Crystal record: LaSO3Cl (P21/m)

This crystal was modelled from LaSeO3F (P21/m; itself a constructed crystal) by replacing F by Cl, then replacing Se by S.

How was it computed?
r2SCAN: meta-GGA DFT (our DFT code), gave the structure
HSE06: hybrid DFT (VASP), at the r2SCAN geometry
PBEsol: plane-wave DFT (our DFT code), relaxed for itself

Computing times, on virtual CPUs of a shared AMD EPYC server
Method | k-points | One run
r2SCAN (our DFT code) | 4×3×4 | 49 s on 1 CPU
PBEsol (our DFT code) | 4×3×4 | 35 s on 1 CPU
r2SCAN+D3(BJ)-ATM (our DFT code) | 4×3×4 | 36 s on 1 CPU
HSE06 (VASP) | 2×2×2 | not given
DD-r2SCANH (our DFT code) | 2×2×2 | 70 s on 1 CPU
HSE06+BSE (VASP) | 4×3×4 | not given
One run is the wall time to compute the 12-atom cell from scratch, at fixed geometry with those k-points, plus any analysis of its bands, orbitals and charges, which differs between methods. One run of DD-r2SCANH (our DFT code) leaves out the run for its permittivity. The time of a method with +BSE in its name includes its semilocal bands and screening, but not the run whose gap it borrows.

The formation energy's elemental references include the S8 molecule.

Where are the atoms?
{"space_group": "P21/m (No. 11)", "abc_angstrom": [5.653, 7.241, 6.671], "angles": [90, 93.9, 90], "sites": [["O", "2e", 0.0105, 0.75, 0.5093], ["O", "4f", 0.06, 0.0871, 0.1809], ["Cl", "2e", 0.5329, 0.75, 0.1623], ["S", "2e", 0.1505, 0.25, 0.3194], ["La", "2e", 0.0355, 0.75, 0.1558]]}

What is known of its stability?
At 0 K, r2SCAN finds no imaginary vibration at the zone centre.

What does the calculation predict?
Property | r2SCAN | HSE06 | PBEsol
Band gap (eV) | 4.63 | 6.26 | 4.22
Formation energy (eV/atom) | −2.385 | n/a | −2.257
Volume per atom (Å³) | 22.70 | n/a | 22.25
Mean static permittivity | 8.7 | n/a | 9.2
Bulk modulus (GPa) | n/a | n/a | 44
Long-wavelength refractive index | 1.67 | n/a | 1.73

In r2SCAN the gap is direct; the valence edge is mainly O p and S p; the conduction edge is mainly La f. The hybrid DD-r2SCANH in our DFT code disagrees on the band gap, giving 8.14 eV.